Relaxed surfaces of GaCo2Pt3 (Cmmm)

Miller indices refer to the conventional cell with roughly a = 3.9 Å, b = 11.7 Å, c = 3.6 Å. A slab's termination, or an adsorbate's site, needn't be the most stable one. Unless it was free, the lattice is the bulk crystal's, which may come from another functional.

A (131) slab (8 Co, 4 Ga and 12 Pt atoms, net moment 18.5 μB), relaxed in RPBE:
24
Lattice="5.3897 0 0 1.1898 7.1769 0 0 0 21.0477" pbc="T T F"
Ga 3.921 5.654 7.075
Pt 4.027 0.835 7.213
Co 5.436 3.133 7.217
Pt 2.69 3.247 7.221
Co 1.375 0.998 7.297
Pt 1.166 5.589 7.262
Co 2.801 1.644 9.329
Pt 5.493 1.741 9.424
Ga 1.434 4.139 9.421
Pt 4.123 4.163 9.422
Pt 2.706 6.546 9.423
Co 5.387 6.65 9.468
Co 0.213 0.127 11.579
Pt 2.894 0.23 11.625
Pt 1.477 2.613 11.626
Ga 4.166 2.637 11.626
Pt 5.497 5.035 11.623
Co 2.799 5.132 11.719
Pt 4.433 1.187 13.785
Pt 2.909 3.529 13.827
Co 5.553 3.643 13.83
Co 4.225 5.778 13.75
Pt 1.573 5.941 13.835
Ga 1.679 1.122 13.972

A (131) slab with O added as an adsorbate (16 Co, 8 Ga, 1 O and 24 Pt atoms, net moment 36.5 μB), relaxed in RPBE with the first 24 atoms held:
49
Lattice="-4.1999 7.1769 0 -6.5795 -7.1769 0 0 0 21.0477" pbc="T T F"
Ga -8.048 -1.523 5.825
Ga -2.658 -1.523 5.825
Co -6.533 -4.044 5.967
Pt -3.889 -3.93 5.971
Pt -5.413 -1.588 6.012
Pt -6.752 0.835 5.963
Pt -1.363 0.835 5.963
Co -9.405 0.998 6.047
Co -4.015 0.998 6.047
Co -5.343 3.133 5.967
Pt -2.699 3.247 5.971
Pt -4.223 5.589 6.012
Co -7.979 1.644 8.079
Co -2.589 1.644 8.079
Pt -6.477 -5.436 8.174
Pt -7.846 -3.014 8.172
Ga -5.146 -3.038 8.171
Pt -9.264 -0.631 8.173
Pt -3.874 -0.631 8.173
Co -6.582 -0.527 8.218
Co -1.192 -0.527 8.218
Pt -5.287 1.741 8.174
Ga -3.956 4.139 8.171
Pt -6.657 4.163 8.172
Co -10.578 0.129 10.321
Co -5.179 0.133 10.316
Ga -7.801 -4.546 10.37
Pt -5.076 -4.547 10.383
Pt -6.472 -2.136 10.357
Pt -7.887 0.238 10.364
Pt -2.505 0.217 10.388
Pt -3.921 2.616 10.386
Ga -6.612 2.658 10.394
Pt -5.29 5.031 10.406
Co -3.787 -2.057 10.458
Co -9.173 -2.048 10.456
Co -7.723 -1.392 12.495
Pt -6.347 1.164 12.515
Pt -0.979 1.187 12.538
Pt -3.753 -3.695 12.627
Co -6.424 -3.543 12.553
Co -2.355 -1.349 12.587
Pt -5.043 -1.225 12.557
Pt -2.465 3.543 12.578
Pt -3.747 6.002 12.574
Ga -9.116 1.144 12.716
Ga -3.71 1.128 12.715
Co -5.132 3.653 12.683
O -6.433 4.38 13.798

A (131) slab with O added as an adsorbate (16 Co, 8 Ga, 1 O and 24 Pt atoms, net moment 36.3 μB), relaxed in RPBE with the first 24 atoms held:
49
Lattice="-4.1999 7.1769 0 -6.5795 -7.1769 0 0 0 21.0477" pbc="T T F"
Ga -8.048 -1.523 5.825
Ga -2.658 -1.523 5.825
Co -6.533 -4.044 5.967
Pt -3.889 -3.93 5.971
Pt -5.413 -1.588 6.012
Pt -6.752 0.835 5.963
Pt -1.363 0.835 5.963
Co -9.405 0.998 6.047
Co -4.015 0.998 6.047
Co -5.343 3.133 5.967
Pt -2.699 3.247 5.971
Pt -4.223 5.589 6.012
Co -7.979 1.644 8.079
Co -2.589 1.644 8.079
Pt -6.477 -5.436 8.174
Pt -7.846 -3.014 8.172
Ga -5.146 -3.038 8.171
Pt -9.264 -0.631 8.173
Pt -3.874 -0.631 8.173
Co -6.582 -0.527 8.218
Co -1.192 -0.527 8.218
Pt -5.287 1.741 8.174
Ga -3.956 4.139 8.171
Pt -6.657 4.163 8.172
Co -10.554 0.104 10.35
Co -5.173 0.132 10.314
Pt -5.11 -4.562 10.362
Ga -7.813 -4.538 10.352
Pt -6.471 -2.132 10.356
Pt -7.876 0.245 10.359
Pt -2.486 0.217 10.393
Pt -3.925 2.614 10.395
Ga -6.608 2.657 10.38
Pt -5.276 5.031 10.384
Co -3.781 -2.052 10.459
Co -9.181 -2.02 10.483
Co -7.737 -1.368 12.485
Pt -6.333 1.197 12.524
Pt -0.913 1.235 12.509
Pt -3.736 -3.685 12.556
Co -6.415 -3.502 12.574
Co -2.4 -1.344 12.584
Pt -5.023 -1.228 12.566
Pt -2.442 3.523 12.558
Ga -9.074 1.114 12.73
Ga -3.694 1.127 12.712
Co -5.214 3.595 12.703
Pt -3.725 5.985 12.674
O -5.37 5.11 13.774
